Relaxed surfaces of Zn3Si2BeO8 (R3)

Miller indices refer to the conventional cell with roughly a = 13.6 Å, c = 9.0 Å. A slab's termination, or an adsorbate's site, needn't be the most stable one. Unless it was free, the lattice is the bulk crystal's, which may come from another functional.

A (11-20) slab (6 Be, 48 O, 12 Si and 18 Zn atoms), relaxed in r2SCAN with the first 36 atoms held:
84
Lattice="8.3844 0 0 3.2306 8.4156 0 0 0 26.2971" pbc="T T F"
Zn 3.186 1.11 10.961
Be 5.287 6.819 10.983
Si 4.266 4.094 11.146
Si 8.051 5.86 11.327
Be 6.006 0.106 11.388
Zn 7.035 2.851 11.472
O 9.27 6.888 11.763
O 7.353 0.934 11.856
O 1.552 1.609 11.943
O 8.279 4.338 11.852
O 6.617 6.433 11.868
O 2.948 4.522 11.983
O 4.105 7.444 12.002
O 4.688 0.736 12.141
O 5.432 3.669 12.213
Si 0.442 0.542 12.467
Zn 1.479 3.442 12.53
Zn 2.602 6.309 12.548
Si 4.397 0.825 13.749
Zn 6.313 6.347 13.789
Be 5.319 3.588 13.851
O 0.276 0.612 14.087
O 6.37 8.29 14.142
O 4.186 2.402 14.198
O 9.484 3.515 14.424
O 4.942 5.077 14.448
O 5.694 0.249 14.528
O 6.82 3.184 14.491
O 2.576 6.167 14.49
O 7.859 5.625 14.774
Zn 7.154 1.343 15.081
Si 8.088 4.044 15.077
Zn 9.276 6.886 15.108
Zn 1.654 0.157 15.363
Zn 2.733 3.04 15.372
Si 3.798 5.691 15.456
O 5.984 7.506 7.393
O 4.48 4.29 7.51
O 8.089 4.367 7.532
O 7.156 1.006 7.678
O 9.356 6.86 7.661
Zn 7.737 7.965 7.675
O 4.658 1.475 7.874
Be 10.557 7.903 7.893
Zn 6.226 4.358 7.964
Zn 8.462 2.484 8.054
O 1.699 1.515 8.209
Zn 3.302 2.884 8.273
O 3.575 7.524 8.345
Si 9.019 5.409 8.421
Si 5.045 8.29 8.435
Zn 3.706 5.619 8.598
Si 5.999 1.467 8.792
O 1.994 4.645 8.765
O 6.708 2.831 9.389
O 8.029 5.801 9.673
O 5.828 0.276 9.835
O 5.629 8.042 9.947
O 3.861 2.825 10.209
O 4.741 5.423 10.299
O 4.431 6.939 16.288
O 2.228 1.56 16.54
O 3.345 4.502 16.477
O 8.196 3.853 16.707
O 6.631 1.222 16.906
O 9.853 6.944 17.08
Si 10.074 8.35 17.847
Be 4.18 4.276 17.943
O 5.787 4.472 17.86
Si 2.638 1.544 18.124
Si 7.334 4.157 18.08
O 3.909 2.585 18.281
Zn 4.396 7.074 18.288
Zn 10.113 5.415 18.363
O 6.044 8.322 18.498
O 8.275 0.172 18.609
Zn 5.65 2.056 18.572
Zn 7.554 7.224 18.726
O 3.526 5.428 18.847
O 8.17 5.413 18.77
O 5.711 0.08 19.028
Be 8.516 1.707 18.97
O 7.39 2.804 19.033
O 1.523 2.2 19.057

A (21-31) slab (9 Be, 72 O, 18 Si and 27 Zn atoms), relaxed in r2SCAN with the first 45 atoms held:
126
Lattice="8.3844 0 0 -0.6537 14.3284 0 0 0 25.6188" pbc="T T F"
Zn 0.826 10.011 10.686
Zn 5.659 6.856 10.951
Zn 2.532 12.808 10.965
O 4.778 9.961 11.073
O 2.437 0.302 11.171
Zn 6.382 11.032 11.338
Zn 1.346 3.24 11.427
O -0.114 4.464 11.396
O 5.716 4.977 11.559
O 2.295 9.319 11.678
O 7.625 9.542 11.707
O 5.206 14.074 11.683
Zn 5.31 1.607 11.973
O 2.853 4.353 11.957
Zn 1.948 7.477 12.026
Si 3.613 10.092 12.214
Si 6.974 4.326 12.356
O 3.203 11.651 12.419
Si 2.281 0.862 12.708
O 6.763 2.724 12.706
O 5.964 7.689 12.684
O 1.012 1.897 12.818
Si 7.398 8.45 12.889
O 3.677 1.637 13.033
O 3.452 6.735 13.045
O 0.232 7.339 12.992
O 6.341 12.062 13.017
Si 5.722 13.56 13.153
Si 3.019 5.182 13.35
Be 7.896 1.843 13.573
Be 4.633 7.768 13.646
O 4.106 9.359 13.611
O 7.265 5.165 13.73
O 1.397 13.94 13.723
O 7.519 0.249 13.751
Zn 2.815 12.671 14.026
O 1.545 5.126 14.074
Be 0.199 6.076 14.095
O 4.499 13.597 14.229
O 4.129 4.49 14.318
O 7.34 9.265 14.287
Zn 6.808 11.065 14.599
Zn 4.056 2.597 14.667
Zn 5.763 5.393 14.946
Zn -0.148 13.77 14.933
O 2.031 4.072 7.183
O 0.187 2.138 7.348
O 5.124 11.844 7.344
Zn 0.866 6.021 7.402
O 7.928 7.403 7.353
O 2.481 12 7.444
O 5.023 2.458 7.643
Zn 3.824 3.849 7.606
O 2.528 7.129 7.806
Zn 6.632 10.914 7.791
Zn 1.663 13.568 7.784
O -0.274 12.058 7.94
Zn 2.148 9.024 8.124
Si 0.946 3.296 8.156
Si 3.829 11.651 8.242
Zn 7.573 0.963 8.273
O 0.034 4.601 8.53
O 3.262 0.701 8.674
Si 7.55 8.211 8.687
O 6.25 9.243 8.716
O 3.651 10.036 8.673
Si 4.716 1.457 8.852
O 5.978 0.384 9.031
O 0.473 9.204 8.969
O 3.924 5.18 9.054
O 0.171 14.249 9.125
Si 3.182 6.618 9.224
Si -0.263 12.662 9.426
O 1.555 2.562 9.568
Be 4.745 9.22 9.555
Be 2.029 0.98 9.713
O 3.977 12.538 9.665
O 4.3 7.668 9.792
O 7.301 7.201 9.95
Zn 0.155 5.762 10.066
O 6.639 12.531 10.101
Be 5.273 13.434 10.096
O 4.655 2.272 10.27
O 1.945 6.563 10.294
O 0.825 11.96 10.415
Zn 4.248 4.106 10.645
O 7.997 2.616 14.995
Zn 1.302 3.566 15.219
O 5.061 7.233 15.152
O 2.502 11.337 15.341
Zn 4.021 10.202 15.442
O -0.048 11.868 15.474
O 5.55 1.902 15.617
O 2.482 2.091 15.668
O -0.023 6.507 15.726
Zn 7.985 8.395 15.88
Zn 5.075 0.102 16.031
Si 6.823 2.749 16.13
O 5.558 11.237 16.116
Si 1.196 11.25 16.332
O 6.347 4.262 16.402
O 0.803 0.305 16.641
O 0.996 9.611 16.633
Si 4.899 7.669 16.724
O 1.59 4.618 16.816
O 3.655 8.757 16.785
O 3.397 0.051 17.048
Si 2.18 1.162 16.98
O 6.079 13.811 16.976
Si 0.768 5.977 17.119
O 6.359 8.422 17.096
Be 2.112 8.555 17.116
Be 7.813 0.585 17.246
Si 5.595 12.299 17.436
O 7.447 2.102 17.502
O 1.564 7.262 17.625
O 4.791 6.438 17.726
O 1.495 12.041 17.672
Be 2.725 12.919 17.704
Zn 6.34 5.49 17.932
Zn 6.597 9.968 17.96
O 4.108 12.397 17.965
Zn 0.684 3.403 18.12
O 1.9 1.991 18.318
O -0.234 5.338 18.308
O 6.633 11.646 18.498

A (3-1-21) slab (9 Be, 72 O, 18 Si and 27 Zn atoms), relaxed in r2SCAN with the first 47 atoms held:
126
Lattice="8.3844 0 0 0.6537 14.3284 0 0 0 25.914" pbc="T T F"
O 6.617 11.11 10.829
Zn 1.654 3.927 10.939
O 1.187 2.058 10.981
O 4.186 6.457 10.974
O 0.886 11.56 10.951
Be 5.319 7.666 11.23
Zn 7.154 5.105 11.251
Zn 2.602 10.679 11.37
O 4.105 11.938 11.426
Be 0.852 13.177 11.394
Zn 6.416 14.264 11.493
O 6.82 7.007 11.603
O 6.434 1.786 11.654
O 1.1 7.33 11.7
O 2.199 13.685 12.198
Zn 2.733 6.463 12.31
O 7.918 13.376 12.356
Si 8.088 7.487 12.526
O 4.942 8.695 12.461
Zn 6.313 10.126 12.481
O 2.186 4.662 12.612
Si 3.673 13.051 12.551
O 4.782 14.239 12.594
Zn 1.228 1.228 12.767
O 7.336 4.046 12.907
O 7.859 9.023 13.007
O 2.576 9.635 13.013
Si 6.843 2.477 13.068
Si 3.798 8.758 13.639
O 6.37 11.67 13.711
O 8.009 1.598 13.806
O 2.471 2.358 13.805
O 8.244 6.515 13.842
Si 7.627 12.694 13.815
Zn 0.892 9.977 13.898
Zn 4.056 1.248 13.979
O 5.525 2.457 14.008
O 3.283 7.249 14.022
O 3.507 12.346 14.012
Si 2.244 3.947 14.063
Be 7.864 4.955 14.213
O 0.54 11.818 14.229
O 0.81 4.195 14.811
O 3.463 4.646 14.933
Zn 4.885 11.341 14.92
O 4.417 9.473 14.963
O 7.417 13.871 14.956
O 6.14 4.09 7.221
Zn 7.781 3.339 7.414
O 0.913 4.493 7.505
O 2.012 13.103 7.539
O 3.988 8.841 7.6
O 7.078 14.229 7.633
O 4.383 13.879 7.663
Be 6.102 5.42 7.816
Zn 3.306 7.131 7.81
Be 2.904 14.302 7.793
Zn 3.469 12.054 7.973
Zn 8.548 13.158 8.12
O 7.384 6.345 8.247
O 4.707 5.958 8.419
O 1.819 1.261 8.541
Si 5.743 14.315 8.468
Si 0.499 5.618 8.551
O 1.588 6.857 8.565
O 8.001 11.42 8.551
Zn 3.218 2.541 8.829
O 4.789 1.542 8.985
O 7.842 2.194 8.971
O 4.663 11.032 8.971
Zn 7.097 8.005 9.127
Si 4.285 9.43 9.062
Si 0.581 1.276 9.675
O 3.155 4.225 9.709
Zn 6.178 2.544 9.842
O 5.428 8.544 9.846
Si 4.406 5.251 9.871
O 8.271 9.239 9.942
O 5.746 13.419 9.863
Zn 1.488 8.18 10.014
O 2.964 9.354 10.009
Si 8.051 10.883 10.027
O 0.722 14.129 10.048
O 0.317 5.036 10.077
O 5.698 4.38 10.274
Be 5.34 11.908 10.256
Be 7.864 0.731 15.188
Zn 1.967 12.623 15.205
Be 3.491 6.253 15.302
Zn 5.262 3.753 15.385
O 1.037 0.198 15.469
O 6.742 5.068 15.473
Zn 0.571 7.478 15.481
O 3.694 0.392 15.705
O 1.288 9.307 15.693
O 4.796 6.689 16.12
O 2.121 6.522 16.338
O 7.475 1.784 16.352
Zn 0.436 3.11 16.418
Si 2.268 0.597 16.495
O 7.27 7.59 16.456
Zn 5.85 13.684 16.51
Si 6.327 6.243 16.564
Zn 4.601 8.481 16.65
O 5.144 11.801 16.742
O 2.096 2.186 16.907
O 1.885 11.709 16.963
O 5.264 2.865 17.133
Si 1.711 10.076 17.085
Si 1.91 5.39 17.442
O 3.297 9.694 17.425
O 0.489 4.752 17.626
Si 6.451 1.774 17.653
Zn 3.531 3.041 17.762
Zn 7.399 9.077 17.817
O 2.893 14.018 17.799
O 5.873 0.333 17.938
Si 4.532 10.81 17.913
O 6.267 5.834 18.107
O 5.622 9.584 18.067
Be 2.78 12.558 18.075
O 3.132 4.837 18.228
O 0.71 9.587 18.228
Zn 7.04 4.304 18.631
O 7.189 2.532 18.879
O 3.758 11.721 18.944
